Relaxed structures from a DFT study of an O vacancy near the interface of amorphous SiO2 on amorphous InGaZnO4 (model 2)

They can include metastable forms and reference structures, such as a clean host or a free molecule. Learned potentials proposed many of the starting structures, and made any amorphous part.

A reaction's end (Ga20H2In20O149SSi35Zn20), relaxed in r2SCAN:
247
Lattice="11 0 0 0 11 0 0 0 26.7144" pbc="T T T"
O 4.704 3.209 0.033
In 8.329 5.791 0.082
In 10.975 9.053 0.096
Zn 8.984 1.199 0.248
O 6.949 1.482 0.175
O 3.517 9.078 0.182
Zn 10.694 3.565 0.63
O 7.192 3.977 0.574
O 6.629 6.909 0.752
O 6.785 9.502 0.92
Zn 5.878 0.186 0.982
O 9.715 10.583 0.981
Ga 2.526 10.545 1.12
Zn 2.663 7.592 1.279
O 9.73 7.869 1.356
O 3.94 6.247 1.706
O 4.214 0.08 1.798
O 9.522 2.443 1.8
Zn 2.32 2.571 1.758
O 1.437 9.205 1.841
O 1 4.11 2.025
O 9.053 5.368 2.084
O 1.605 0.864 2.173
In 8.474 9.274 2.285
Zn 10.55 0.758 2.446
Zn 10.699 6.583 2.357
In 7.887 3.473 2.604
In 5.697 6.679 2.619
O 3.471 3.323 3.039
O 1.477 6.858 2.961
In 2.819 5.264 3.197
O 6.602 2.03 3.368
Ga 4.581 10.271 3.45
O 7.454 7.665 3.452
O 8.946 10.861 3.538
O 6.75 5.093 3.651
Ga 1.639 8.612 3.651
O 3.558 8.759 3.697
O 6.385 10.214 3.737
In 0.061 3.633 3.809
Ga 8.488 6.027 3.831
Zn 4.82 2.405 4.02
Zn 1.936 0.865 4.26
O 0.164 1.665 4.253
Ga 7.37 0.702 4.434
O 9.15 4.117 4.403
O 4.435 6.262 4.431
O 10.061 6.777 4.431
O 3.888 0.626 4.487
O 0.939 10.043 4.625
Zn 10.1 0.112 5.143
O 1.545 4.682 5.08
Zn 6.905 8.707 5.104
Ga 5.746 5.162 5.336
Ga 3.739 7.732 5.457
O 1.821 7.801 5.543
O 8.662 1.388 5.634
O 4.601 3.654 5.605
O 5.061 9.025 5.955
Ga 2.787 3.643 6.095
In 0.264 6.365 6.106
O 6.676 6.762 6.114
O 8.35 9.59 6.06
O 6.217 0.971 6.206
O 2.375 1.83 6.192
In 9.06 3.294 6.403
O 7.061 4.257 6.408
In 4.349 0.071 6.492
Ga 1.118 9.511 6.457
O 0.003 10.995 6.928
O 4.022 6.694 7.034
O 9.573 5.365 7.131
Zn 6.177 2.697 7.234
O 2.73 9.889 7.246
Zn 7.918 0.427 7.268
Ga 0.92 1.523 7.331
Ga 7.754 5.828 7.311
O 10.936 3.071 7.361
O 10.905 8.337 7.416
Zn 5.605 7.776 7.489
Ga 9.094 8.854 7.53
O 2.835 4.116 7.864
O 8.066 2.31 8.089
O 1.131 6.137 8.163
Ga 3.023 5.941 8.346
O 8.196 7.469 8.361
O 4.497 0.603 8.561
Zn 0.114 4.515 8.652
O 8.464 10.165 8.736
Zn 3.436 2.514 8.821
O 1.77 1.44 8.961
O 5.468 3.038 8.995
O 7.215 5.288 9.056
O 5.464 8.747 9.065
Ga 0.74 7.832 9.197
In 3.573 9.727 9.155
O 2.661 7.747 9.571
Ga 8.662 2.709 9.754
O 4.173 5.69 9.816
Ga 8.768 6.189 9.782
Ga 5.698 4.63 9.888
Zn 10.013 10.582 9.898
O 10.046 1.527 9.976
O 0.69 9.597 9.977
O 9.536 4.402 10.077
O 10.348 7.148 10.159
In 7.19 8.944 10.18
Ga 0.771 2.023 10.352
In 5.293 1.277 10.45
O 1.136 3.851 10.646
O 3.735 2.643 10.816
O 3.646 10.656 11.048
O 7.451 2.109 11.055
Ga 3.772 7.091 11.107
O 7.959 7.125 11.182
O 6.262 10.566 11.297
O 8.923 9.767 11.413
Ga 2.805 3.983 11.56
O 5.95 4.718 11.718
In 1.704 10.147 11.745
Zn 10.644 4.57 11.786
O 5.404 7.773 11.822
O 0.928 1.074 11.87
O 2.998 5.745 12.21
In 9.724 7.951 12.208
In 7.867 0.418 12.333
O 2.872 8.39 12.303
Zn 6.871 3.307 12.614
O 10.937 6.274 12.625
In 4.685 9.613 12.615
In 6.773 6.349 12.768
O 10.194 2.973 13.06
Zn 1.572 7.159 13.129
O 2.598 3.441 13.319
O 0.377 8.955 13.308
O 6.185 1.701 13.351
O 8.128 4.537 13.477
In 1.102 1.959 13.71
O 8.312 7.445 13.845
O 2.114 10.838 13.804
H 10.853 5.692 14.035
O 8.389 10.864 14.159
Si 9.344 3.755 14.254
In 3.416 5.082 14.251
O 5.382 10.442 14.308
O 5.298 6.157 14.379
Si 1.005 9.916 14.508
Si 5.575 0.988 14.698
O 2.248 6.642 15.012
O 10.852 10.911 15.052
O 4.15 1.635 15.159
S 10.898 4.856 15.169
O 8.687 2.736 15.334
Si 9.3 10.539 15.41
Si 8.291 7.701 15.454
O 1.583 2.281 15.625
Si 5.365 7.124 15.719
O 4.167 8.21 15.701
O 1.597 9.055 15.729
O 6.725 7.946 15.822
O 9.217 8.971 15.818
O 6.536 1.327 15.97
Si 2.617 7.859 16.043
Si 3.086 2.38 16.089
O 3.713 3.994 16.149
O 8.742 6.45 16.35
Si 8.005 1.779 16.46
O 8.908 0.458 16.679
O 5.121 6.086 16.937
Si 4.554 4.664 17.43
H 9.92 4.387 17.461
O 3.066 1.986 17.645
O 2.53 7.569 17.621
Si 9.191 5.628 17.669
O 7.985 2.524 17.893
O 5.725 3.682 17.889
O 7.812 5.172 18.405
O 0.667 0.875 18.494
Si 7.175 3.704 18.627
O 10.071 6.605 18.602
O 3.563 4.881 18.66
Si 1.97 1.842 18.818
Si 2.591 7.974 19.189
O 1.389 3.267 19.322
O 2.954 9.526 19.445
O 9.856 9.837 19.462
Si 10.815 0.15 19.684
O 1.181 7.564 19.827
O 2.884 1.147 19.966
Si 10.832 6.719 20.017
O 3.707 7.116 19.973
Si 3.812 5.52 20.137
O 7.114 3.476 20.224
O 9.878 1.245 20.458
Si 2.554 10.672 20.532
O 0.134 5.23 20.61
Si 1.282 4.081 20.721
O 5.286 5.259 20.676
O 0.96 10.614 20.712
Si 9.357 9.137 20.879
O 9.911 7.63 20.986
O 2.676 4.846 21.064
O 7.753 9.165 21.159
Si 6.391 4.338 21.398
Si 9.354 0.769 21.93
O 1.034 2.954 21.857
O 3.229 10.52 21.958
O 7.737 0.661 22.081
O 9.849 10.195 22.053
O 7.366 5.301 22.229
O 5.62 3.278 22.323
Si 7.247 10.117 22.398
O 5.662 9.941 22.461
O 9.995 1.752 23.03
Si 4.352 10.631 23.085
Si 0.474 2.385 23.252
O 9.635 5.064 23.431
O 8.6 7.405 23.398
O 4.758 1.12 23.536
Si 8.195 5.83 23.521
Si 5.168 2.658 23.711
O 7.853 9.799 23.878
O 1.347 1.276 24.071
O 3.83 3.404 24.279
O 0.524 3.588 24.312
O 0.928 6.098 24.332
Si 8.82 8.62 24.447
O 3.771 9.884 24.38
Si 10.772 4.982 24.547
O 6.36 2.863 24.799
O 7.492 5.544 24.918
O 3.241 7.321 24.89
O 10.298 9.024 24.865
Si 3.979 8.672 25.409
Si 2.032 6.409 25.47
O 5.576 8.4 25.459
Si 1.16 1.294 25.698
Si 3.388 3.557 25.817
O 8.136 8.107 25.86
O 2.668 4.982 26.031
O 10.2 4.982 26.085
O 10.741 1.876 26.21
O 2.329 2.373 26.335
O 1.489 10.828 26.287
Si 6.309 2.941 26.42
Si 6.7 8.264 26.582
O 1.283 7.199 26.659
